Relaxed structures from a DFT study of an adlayer of N(CH3)2 on Si-terminated PtSi(011) (axes b < a < c)

They can include metastable forms and reference structures, such as a clean host or a free molecule. Learned potentials proposed many of the starting structures, and made any amorphous part.

A slab (C24H72N12Pt48Si48), relaxed in rev-vdW-DF2 with the first 48 atoms held:
204
Lattice="13.2958 0 0 -5.9615 11.8844 0 0 0 25" pbc="T T F"
Si 6.135 1.099 6
Si 12.101 1.52 6
Si 1.321 4.07 6
Si 7.286 4.491 6
Si -3.494 7.041 6
Si 2.472 7.462 6
Si 4.988 10.012 6
Si -2.342 10.433 6
Pt 3.877 0.831 6.859
Pt 8.06 2.352 6.859
Pt -0.938 3.802 6.859
Pt 3.245 5.323 6.859
Pt 7.544 6.773 6.859
Pt -1.569 8.294 6.859
Pt 2.729 9.744 6.859
Pt 6.912 11.265 6.859
Pt 10.164 0.376 7.21
Pt 1.167 1.826 7.21
Pt 5.35 3.347 7.21
Pt 9.648 4.797 7.21
Pt 0.535 6.318 7.21
Pt 4.834 7.768 7.21
Pt -4.279 9.289 7.21
Pt 0.019 10.739 7.21
Si 7.906 0.108 8.069
Si 10.422 2.658 8.069
Si 3.091 3.079 8.069
Si 5.607 5.629 8.069
Si -1.723 6.051 8.069
Si 0.793 8.601 8.069
Si 6.758 9.022 8.069
Si -4.021 11.572 8.069
Si 4.608 0.151 9.099
Si 7.124 2.701 9.099
Si -0.206 3.122 9.099
Si 2.31 5.672 9.099
Si 8.275 6.093 9.099
Si -2.505 8.643 9.099
Si 3.461 9.065 9.099
Si 5.977 11.615 9.099
Pt 0.567 0.984 9.958
Pt 4.866 2.433 9.958
Pt 9.049 3.955 9.958
Pt 0.051 5.405 9.958
Pt 4.234 6.926 9.958
Pt 8.533 8.376 9.958
Pt -0.58 9.897 9.958
Pt 3.719 11.347 9.958
Pt 5.808 9.404 10.141
Pt 6.945 0.421 10.172
Pt 2.156 3.446 10.167
Pt -2.691 6.377 10.171
Pt 1.549 7.888 10.24
Pt 6.346 4.917 10.34
Pt -3.265 10.867 10.338
Pt 11.169 1.961 10.351
Si 8.895 1.672 11.03
Si 6.511 7.223 11.031
Si -0.683 7.601 11.01
Si 2.89 1.269 11.118
Si 4.073 4.722 11.117
Si 7.777 10.604 11.105
Si -2.015 4.255 11.193
Si 1.649 10.141 11.195
Si 12.693 1.147 12.318
Si 5.408 1.678 12.311
Si 7.994 4.184 12.31
Si 0.493 4.528 12.328
Si 9.109 7.654 12.305
Si -1.609 10.092 12.34
Si 4.137 10.492 12.294
Pt 5.078 8.327 12.63
Pt 1.397 2.338 12.66
Pt 9.919 5.458 12.898
Pt -1.847 7.792 12.944
Pt 0.336 11.376 12.888
Pt 7.697 1.929 12.962
Pt 6.456 10.733 13.009
Pt 10.306 0.894 13.145
Pt 2.811 4.698 13.086
Pt 5.555 4.019 13.21
Pt 7.129 6.406 13.212
Pt -4.058 9.982 13.18
Pt 3.517 0.452 13.343
Pt 0.796 6.766 13.32
Si 3.323 6.969 13.322
Pt -1.524 3.334 13.382
Pt 2.215 9.232 13.397
Si 7.294 8.682 14.055
Si 2.451 11.575 14.136
Si 3.699 2.714 14.207
Si -1.226 5.622 14.17
H 1.52 2.725 14.994
Si 5.648 5.77 15.022
H -2.273 7.626 15.002
N 4.093 6.817 15.147
H 5.051 8.696 15.069
H 7.32 1.53 15.186
Si 10.252 2.432 15.169
Si 0.704 8.373 15.194
H 6.64 11.144 15.199
Si -3.918 11.66 15.151
N 0.661 0.831 15.285
H -0.197 2.731 15.289
H 6.585 3.126 15.293
N 8.664 3.145 15.349
H 9.556 5.02 15.344
H -2.938 9.229 15.317
H 11.894 0.85 15.387
H 8.945 7.06 15.428
N -0.848 9.146 15.379
H 0.102 10.989 15.366
H 7.821 5.034 15.498
H 3.358 8.746 15.504
H 4.671 10.886 15.506
C 0.745 2.23 15.584
H 0.91 4.916 15.633
H 2.998 5.112 15.565
C -2.124 8.541 15.598
H -1.619 11.05 15.614
C 12.734 0.229 15.715
H 5.285 1.088 15.734
C 7.417 2.507 15.666
C 4.292 8.179 15.655
C 8.717 4.499 15.824
N 7.359 8.398 15.82
N -1.001 5.732 15.949
C -0.723 10.484 15.89
N 2.751 11.647 15.9
N 3.869 2.618 15.989
C 3.156 6.096 16.016
H 2.199 6.616 16.029
C 8.434 7.526 16.279
C 4.03 11.136 16.358
C 4.656 1.515 16.521
C 0.217 5.121 16.458
H 0.955 2.464 16.633
H -2.311 8.198 16.626
H 7.249 2.333 16.737
H 2.307 3.853 16.744
H 4.566 8.166 16.703
H 12.633 0.046 16.794
N 5.866 5.581 16.799
H -2.886 6.242 16.789
H 6.078 9.797 16.782
H 6.898 0.328 16.858
H 4.005 0.724 16.918
H 8.802 4.602 16.921
H 8.048 6.723 16.925
H 9.161 8.102 16.867
C 7.083 9.374 16.868
H 7.82 10.182 16.858
H 10.499 0.004 16.983
N 10.596 2.352 16.957
H 5.76 3.502 16.957
H -0.006 4.182 16.982
C -2.016 5.617 16.991
H 3.539 5.988 17.034
N 1.05 8.289 16.991
H 3.899 10.238 16.979
H -0.56 10.565 16.977
N -3.749 11.37 16.964
C 1.832 11.618 17.03
C 3.13 3.231 17.085
H 10.945 4.577 17.112
H -0.603 2.236 17.153
H 0.715 5.789 17.183
H -2.395 9.746 17.274
H 1.517 10.592 17.273
H 5.297 1.845 17.358
H 5.953 7.604 17.412
H -0.98 7.808 17.408
H 3.103 8.681 17.438
C 6.063 4.355 17.544
H 0.909 1.087 17.552
H 8.547 2.438 17.587
H 2.712 2.448 17.738
H 3.774 3.855 17.718
C 11.802 2.219 17.754
C 5.825 6.616 17.824
C -3.002 10.447 17.813
H 8.307 0.145 17.914
H 7.105 4.238 17.893
C -0.084 8.15 17.906
C 2.193 8.328 17.897
H 7.162 8.892 17.856
C 1.457 0.252 17.96
C 9.554 2.469 17.978
H -1.583 5.939 17.954
H 11.788 1.284 18.35
H 4.885 6.576 18.415
H 2.383 7.339 18.358
H -0.291 9.099 18.44
H -1.428 3.052 18.482
H 5.44 4.379 18.457
H 6.649 6.45 18.545
H -3.703 9.873 18.453
H -2.337 11.009 18.499
H -5.22 11.48 18.497
H 9.682 3.409 18.553
H 2.153 0.642 18.728
H 9.659 1.643 18.708
H 0.159 7.4 18.682
H 1.966 9.023 18.729
